Relaxed structures from a DFT study of these cases:
- the reaction Hf* + TMEDA(g) → Hf(TMEDA)* (TMEDA = tetramethylethylenediamine) at a top Hf atom (originally bonded to 6 F) on amorphous HfF4
- the reaction Hf(TMEDA)* + 4 F* → Hf vacancy + HfF4(TMEDA)(g) (TMEDA = tetramethylethylenediamine) at a top Hf atom (originally bonded to 6 F) on amorphous HfF4
- the reaction Hf* + 4 F* → Hf vacancy + HfF4(g) at a top Hf atom (originally bonded to 6 F) on amorphous HfF4
- the reaction Hf* + 4 F* + TMEDA(g) → Hf vacancy + HfF4(TMEDA)(g) (TMEDA = tetramethylethylenediamine) at a top Hf atom (originally bonded to 6 F) on amorphous HfF4
- a top Hf atom (originally bonded to 6 F) carrying 1 TMEDA (TMEDA = tetramethylethylenediamine) on amorphous HfF4

They can include metastable forms and reference structures, such as a clean host or a free molecule. Learned potentials proposed many of the starting structures, and made any amorphous part.

A slab (C6F84H16Hf21N2), relaxed in r2SCAN+rVV10 with the first 41 atoms held:
129
Lattice="11.8 0 0 0 11.8 0 0 0 30" pbc="T T F"
F 5.717 9.584 6
F 1.492 7.548 6.907
F 9.397 2.659 7.144
F 1.214 11.111 7.293
F 5.964 4.958 7.647
F 2.848 3.16 7.697
F 9.274 11.02 7.718
F 5.382 11.571 7.737
F 3.58 6.214 7.822
F 3.494 8.928 7.803
Hf 5.394 9.531 7.841
F 5.854 7.575 8.051
F 11.416 1.073 8.326
F 5.754 2.096 8.572
F 0.294 3.442 8.555
F 7.288 9.639 8.612
F 8.407 6.707 8.658
Hf 2.073 7.484 8.687
Hf 10.201 2.698 8.822
F 10.072 4.825 8.817
F 11.653 7.276 8.796
F 3.118 0.094 8.944
F 1.584 5.478 9.087
Hf 5.205 5.897 9.073
Hf 1.021 11.507 9.11
F 1.482 9.423 9.271
Hf 2.189 3.504 9.42
Hf 8.826 10.73 9.517
Hf 5.036 0.693 9.615
F 9.318 0.978 9.594
F 9.474 8.8 9.646
Hf 9.971 6.732 9.745
F 4.931 10.3 9.732
F 11.016 10.793 9.744
F 8.427 3.249 9.844
F 3.878 7.447 9.807
F 1.375 1.622 9.867
F 7.02 11.754 9.894
F 3.743 4.77 10.005
F 3.712 2.307 10.123
F 6.196 4.356 10.172
F 6.259 6.845 10.555
F 10.859 2.748 10.867
F 1.639 7.364 10.862
F 10.915 5.304 10.979
F 1.702 11.218 11.124
F 6.033 1.946 11.174
F 1.325 3.723 11.312
F 8.671 6.624 11.326
F 11.05 7.724 11.275
F 4.127 0.235 11.489
Hf 7.359 3.427 11.545
F 7.41 8.911 11.548
F 9.014 11.063 11.58
F 8.412 1.673 12.021
F 11.304 0.338 12.114
F 9.172 4.094 12.256
F 6.874 5.19 12.396
Hf 11.376 3.984 12.459
Hf 7.006 7.295 12.521
F 2.251 9.223 12.499
F 0.763 5.67 12.686
F 4.942 7.194 12.681
Hf 0.773 7.735 12.662
F 11.461 9.494 12.836
Hf 2.83 11.142 12.793
F 4.591 10.09 12.887
Hf 9.683 0.499 13.092
F 2.385 1.353 13.105
F 4.195 4.493 13.314
F 10.583 2.35 13.418
F 6.798 2.981 13.506
F 2.512 6.958 13.617
F 10.956 7.13 13.738
F 4.637 1.559 13.814
F 1.175 3.398 13.761
F 8.51 7.082 13.864
F 6.661 8.862 13.944
F 6.53 11.592 13.948
F 9.388 10.486 13.995
F 1.217 11.038 14.051
F 10.733 4.785 14.215
Hf 3.116 2.929 14.328
Hf 4.19 6.305 14.531
F 6.169 6.303 14.482
F 8.378 1.252 14.616
F 0.94 8.577 14.671
F 10.899 0.249 14.797
F 3.557 11.056 14.788
F 4.25 8.42 14.927
Hf 11.302 10.006 14.891
Hf 5.401 10.127 14.882
Hf 6.394 1.698 15.045
F 2.827 4.777 15.209
F 8.431 5.053 15.415
Hf 9.909 6.324 15.422
F 4.938 3.148 15.484
F 9.986 8.57 15.454
H 11.178 2.863 15.739
H 9.413 3.041 15.842
F 2.511 2.055 15.871
F 5.504 0.178 16.057
F 11.545 6.784 16.348
C 10.342 3.077 16.397
F 4.371 6.351 16.417
F 6.195 9.54 16.505
H 6.993 7.342 16.59
F 7.122 2.316 16.674
H 0.798 4.44 16.725
F 11.762 10.297 16.702
N 10.511 4.419 16.987
H 10.323 2.319 17.189
H 7.137 5.685 17.171
H 8.565 8.989 17.327
C 7.38 6.719 17.391
C 0.08 4.467 17.542
N 8.853 6.903 17.486
H 8.561 4.195 17.692
C 9.095 8.287 17.964
H 10.161 8.503 17.95
C 9.515 4.562 18.069
H 0.25 5.382 18.099
H 0.242 3.598 18.191
H 6.914 7.029 18.331
C 9.404 5.994 18.529
H 10.385 6.382 18.805
H 9.8 3.929 18.921
H 8.71 8.383 18.984
H 8.76 6.054 19.415

A slab (C6F84H16Hf21N2), relaxed in r2SCAN+rVV10 with the first 41 atoms held:
129
Lattice="11.8 0 0 0 11.8 0 0 0 30" pbc="T T F"
F 5.717 9.584 6
F 1.492 7.548 6.907
F 9.397 2.659 7.144
F 1.214 11.111 7.293
F 5.964 4.958 7.647
F 2.848 3.16 7.697
F 9.274 11.02 7.718
F 5.382 11.571 7.737
F 3.58 6.214 7.822
F 3.494 8.928 7.803
Hf 5.394 9.531 7.841
F 5.854 7.575 8.051
F 11.416 1.073 8.326
F 5.754 2.096 8.572
F 0.294 3.442 8.555
F 7.288 9.639 8.612
F 8.407 6.707 8.658
Hf 2.073 7.484 8.687
Hf 10.201 2.698 8.822
F 10.072 4.825 8.817
F 11.653 7.276 8.796
F 3.118 0.094 8.944
F 1.584 5.478 9.087
Hf 5.205 5.897 9.073
Hf 1.021 11.507 9.11
F 1.482 9.423 9.271
Hf 2.189 3.504 9.42
Hf 8.826 10.73 9.517
Hf 5.036 0.693 9.615
F 9.318 0.978 9.594
F 9.474 8.8 9.646
Hf 9.971 6.732 9.745
F 4.931 10.3 9.732
F 11.016 10.793 9.744
F 8.427 3.249 9.844
F 3.878 7.447 9.807
F 1.375 1.622 9.867
F 7.02 11.754 9.894
F 3.743 4.77 10.005
F 3.712 2.307 10.123
F 6.196 4.356 10.172
F 6.259 6.845 10.555
F 10.859 2.748 10.867
F 1.639 7.364 10.862
F 10.915 5.304 10.979
F 1.703 11.218 11.123
F 6.032 1.946 11.174
F 1.325 3.723 11.313
F 8.67 6.622 11.324
F 11.049 7.723 11.276
F 4.127 0.235 11.489
Hf 7.358 3.427 11.545
F 7.411 8.911 11.548
F 9.014 11.064 11.58
F 8.412 1.673 12.021
F 11.304 0.338 12.114
F 9.172 4.093 12.255
F 6.873 5.19 12.396
Hf 11.376 3.984 12.459
Hf 7.007 7.295 12.522
F 2.252 9.223 12.499
F 0.763 5.67 12.686
F 4.944 7.195 12.682
Hf 0.774 7.734 12.662
F 11.461 9.494 12.836
Hf 2.83 11.142 12.794
F 4.591 10.091 12.887
Hf 9.683 0.499 13.092
F 2.385 1.353 13.105
F 4.194 4.494 13.314
F 10.583 2.35 13.417
F 6.799 2.982 13.506
F 2.512 6.959 13.617
F 10.959 7.131 13.741
F 4.637 1.56 13.814
F 1.174 3.399 13.762
F 8.512 7.079 13.863
F 6.661 8.861 13.944
F 6.53 11.592 13.948
F 9.389 10.485 13.994
F 1.216 11.039 14.05
F 10.73 4.785 14.215
Hf 3.116 2.929 14.327
Hf 4.191 6.305 14.533
F 6.17 6.303 14.483
F 8.378 1.252 14.616
F 0.941 8.58 14.672
F 10.898 0.249 14.798
F 3.557 11.055 14.788
F 4.251 8.419 14.928
Hf 11.302 10.005 14.891
Hf 5.402 10.127 14.882
Hf 6.394 1.698 15.045
F 2.828 4.777 15.21
F 8.43 5.057 15.425
Hf 9.911 6.325 15.426
F 4.939 3.149 15.484
F 9.984 8.571 15.454
H 11.176 2.862 15.736
H 9.412 3.043 15.845
F 2.511 2.057 15.871
F 5.503 0.179 16.057
C 10.342 3.078 16.397
F 4.374 6.349 16.418
F 11.546 6.787 16.351
F 6.197 9.541 16.505
H 6.997 7.342 16.6
F 7.121 2.315 16.674
H 0.802 4.44 16.717
F 11.76 10.296 16.702
N 10.516 4.42 16.986
H 10.325 2.32 17.19
H 7.143 5.687 17.184
H 8.572 8.992 17.333
C 7.387 6.721 17.4
C 0.087 4.465 17.536
N 8.86 6.906 17.49
H 8.569 4.197 17.7
H 10.17 8.506 17.95
C 9.104 8.29 17.968
C 9.524 4.565 18.073
H 0.259 5.379 18.095
H 0.25 3.595 18.182
H 6.924 7.034 18.341
C 9.415 5.997 18.532
H 10.398 6.385 18.803
H 9.812 3.933 18.924
H 8.723 8.385 18.99
H 8.775 6.058 19.421

A slab (C6F84H16Hf21N2), relaxed in r2SCAN+rVV10 with the first 41 atoms held:
129
Lattice="11.8 0 0 0 11.8 0 0 0 30" pbc="T T F"
F 5.717 9.584 6
F 1.492 7.548 6.907
F 9.397 2.659 7.144
F 1.214 11.111 7.293
F 5.964 4.958 7.647
F 2.848 3.16 7.697
F 9.274 11.02 7.718
F 5.382 11.571 7.737
F 3.58 6.214 7.822
F 3.494 8.928 7.803
Hf 5.394 9.531 7.841
F 5.854 7.575 8.051
F 11.416 1.073 8.326
F 5.754 2.096 8.572
F 0.294 3.442 8.555
F 7.288 9.639 8.612
F 8.407 6.707 8.658
Hf 2.073 7.484 8.687
Hf 10.201 2.698 8.822
F 10.072 4.825 8.817
F 11.653 7.276 8.796
F 3.118 0.094 8.944
F 1.584 5.478 9.087
Hf 5.205 5.897 9.073
Hf 1.021 11.507 9.11
F 1.482 9.423 9.271
Hf 2.189 3.504 9.42
Hf 8.826 10.73 9.517
Hf 5.036 0.693 9.615
F 9.318 0.978 9.594
F 9.474 8.8 9.646
Hf 9.971 6.732 9.745
F 4.931 10.3 9.732
F 11.016 10.793 9.744
F 8.427 3.249 9.844
F 3.878 7.447 9.807
F 1.375 1.622 9.867
F 7.02 11.754 9.894
F 3.743 4.77 10.005
F 3.712 2.307 10.123
F 6.196 4.356 10.172
F 6.215 6.85 10.59
F 10.84 2.748 10.884
F 1.62 7.339 10.854
F 10.898 5.307 10.984
F 1.72 11.203 11.116
F 6.02 1.938 11.165
F 1.272 3.781 11.285
F 8.662 6.579 11.295
F 11.034 7.718 11.292
F 4.164 0.205 11.469
F 7.455 8.926 11.487
Hf 7.334 3.423 11.557
F 9.016 11.062 11.59
F 8.393 1.666 12.026
F 11.287 0.384 12.126
F 9.142 4.085 12.238
Hf 11.321 3.988 12.476
F 6.878 5.176 12.46
Hf 7.081 7.312 12.476
F 2.294 9.21 12.466
Hf 0.791 7.731 12.661
F 0.666 5.671 12.778
F 11.535 9.528 12.805
Hf 2.888 11.116 12.77
F 2.351 1.336 12.947
F 4.649 10.047 12.864
F 5.141 6.988 12.985
Hf 9.666 0.498 13.107
F 3.994 4.37 13.281
F 10.503 2.376 13.47
F 6.719 2.906 13.5
F 2.539 6.907 13.503
F 1.104 3.343 13.712
F 4.557 1.344 13.792
F 8.483 6.985 13.836
F 10.937 7.247 13.765
F 6.717 8.802 13.934
F 9.469 10.445 14.003
F 1.24 11.106 13.996
F 6.559 11.491 13.967
F 10.528 4.833 14.21
Hf 3.052 2.8 14.268
F 8.347 1.222 14.619
F 1.029 8.613 14.638
Hf 4.028 6.184 14.725
F 10.906 0.285 14.798
F 3.518 10.877 14.773
F 4.291 8.324 14.938
Hf 5.401 10.011 14.895
Hf 11.409 10.067 14.855
Hf 6.323 1.566 15.012
F 5.81 5.626 15.059
F 2.769 4.581 15.289
F 4.835 2.951 15.449
Hf 10.111 6.42 15.558
F 10.188 8.6 15.624
H 11.705 3.199 15.695
F 2.378 1.865 15.76
H 9.344 3.156 15.78
F 5.425 0.04 16.031
F 8.354 5.781 16.02
F 0.164 6.526 16.116
F 3.634 6.551 16.54
F 6.236 9.431 16.496
C 0.002 3.717 16.643
H 0.823 4.426 16.603
F 0.176 10.424 16.625
F 6.982 2.093 16.695
C 9.45 3.434 16.826
N 10.539 4.424 16.944
H 8.511 3.846 17.169
H 9.697 2.538 17.405
H 0.198 2.966 17.416
H 8.648 8.894 17.401
H 7.684 7.413 17.514
N 9.755 7.148 17.839
C 8.52 7.961 17.941
H 10.952 8.884 17.897
C 10.625 4.901 18.342
H 0.014 7.406 18.29
H 8.57 5.524 18.403
C 10.872 7.933 18.411
H 11.617 5.333 18.48
C 9.556 5.919 18.643
H 10.538 4.047 19.025
H 8.311 8.187 18.992
H 10.68 8.119 19.474
H 9.566 6.178 19.709

A slab (C6F84H16Hf21N2), relaxed in r2SCAN+rVV10 with the first 41 atoms held:
129
Lattice="11.8 0 0 0 11.8 0 0 0 30" pbc="T T F"
F 5.717 9.584 6
F 1.492 7.548 6.907
F 9.397 2.659 7.144
F 1.214 11.111 7.293
F 5.964 4.958 7.647
F 2.848 3.16 7.697
F 9.274 11.02 7.718
F 5.382 11.571 7.737
F 3.58 6.214 7.822
F 3.494 8.928 7.803
Hf 5.394 9.531 7.841
F 5.854 7.575 8.051
F 11.416 1.073 8.326
F 5.754 2.096 8.572
F 0.294 3.442 8.555
F 7.288 9.639 8.612
F 8.407 6.707 8.658
Hf 2.073 7.484 8.687
Hf 10.201 2.698 8.822
F 10.072 4.825 8.817
F 11.653 7.276 8.796
F 3.118 0.094 8.944
F 1.584 5.478 9.087
Hf 5.205 5.897 9.073
Hf 1.021 11.507 9.11
F 1.482 9.423 9.271
Hf 2.189 3.504 9.42
Hf 8.826 10.73 9.517
Hf 5.036 0.693 9.615
F 9.318 0.978 9.594
F 9.474 8.8 9.646
Hf 9.971 6.732 9.745
F 4.931 10.3 9.732
F 11.016 10.793 9.744
F 8.427 3.249 9.844
F 3.878 7.447 9.807
F 1.375 1.622 9.867
F 7.02 11.754 9.894
F 3.743 4.77 10.005
F 3.712 2.307 10.123
F 6.196 4.356 10.172
F 6.198 6.828 10.621
F 10.841 2.76 10.879
F 1.628 7.356 10.858
F 10.901 5.316 10.968
F 1.759 11.198 11.122
F 6.007 1.92 11.15
F 1.266 3.808 11.29
F 8.66 6.55 11.298
F 11.042 7.734 11.295
F 4.198 0.198 11.461
Hf 7.32 3.398 11.548
F 7.475 8.878 11.548
F 9.012 11.044 11.599
F 8.378 1.647 12.016
F 11.274 0.41 12.107
F 9.12 4.076 12.209
Hf 11.299 4.012 12.469
F 6.85 5.113 12.487
Hf 7.086 7.251 12.515
F 2.34 9.227 12.485
Hf 0.812 7.767 12.658
F 2.328 1.387 12.827
F 0.614 5.717 12.785
F 11.614 9.592 12.789
Hf 2.94 11.14 12.784
F 4.69 10.051 12.878
Hf 9.661 0.496 13.101
F 5.156 6.887 13.057
F 3.917 4.329 13.289
F 10.456 2.401 13.455
F 6.634 2.812 13.474
F 2.539 6.892 13.492
F 1.047 3.354 13.727
F 4.436 1.133 13.823
F 10.898 7.391 13.757
F 8.44 6.818 13.878
F 6.72 8.723 13.977
F 9.539 10.431 14.02
F 1.272 11.209 13.972
F 6.574 11.394 14.015
F 10.449 4.918 14.139
Hf 2.981 2.739 14.251
F 8.31 1.191 14.601
F 1.078 8.661 14.646
F 10.905 0.349 14.778
Hf 3.964 6.104 14.756
Hf 11.487 10.147 14.847
F 3.466 10.69 14.798
Hf 5.384 9.912 14.936
Hf 6.269 1.456 14.985
F 4.306 8.215 14.978
F 5.714 5.497 15.192
F 2.743 4.474 15.339
F 4.772 2.833 15.389
H 9.125 3.397 15.381
H 11.422 3.155 15.59
Hf 10.335 6.493 15.584
F 2.264 1.768 15.7
F 0.454 6.187 15.68
F 10.424 8.653 15.769
F 5.349 11.758 16.028
C 9.066 3.677 16.429
F 3.444 6.521 16.534
F 8.627 6.579 16.472
F 6.222 9.38 16.543
C 11.447 3.555 16.597
H 8.178 4.282 16.604
F 0.307 10.642 16.567
F 6.891 1.985 16.678
H 0.576 4.1 16.73
N 10.275 4.443 16.797
H 9.013 2.769 17.032
H 11.394 2.716 17.297
H 1.248 7.325 17.437
H 0.328 8.835 17.634
N 11 7.068 17.904
C 0.47 7.826 18.005
H 9.783 8.78 18.06
C 10.158 4.784 18.235
H 0.402 5.422 18.35
H 9.159 5.186 18.399
C 11.21 5.787 18.617
H 9.015 7.301 18.62
C 9.95 7.85 18.597
H 10.258 3.87 18.832
H 0.768 7.888 19.058
H 10.278 8.078 19.617
H 11.204 5.963 19.7
